Relaxed crystal structures

Hf2TaAlC2 (P63/mmc), relaxed in r2SCAN:
{"group": "P6_3/mmc", "cell": {"a": 3.23, "c": 19.29}, "sites": [["Ta", "2a", 0, 0, 0], ["Al", "2b", 0, 0, 0.25], ["Hf", "4f", "1/3", "2/3", 0.1298], ["C", "4f", "1/3", "2/3", 0.5667]]}
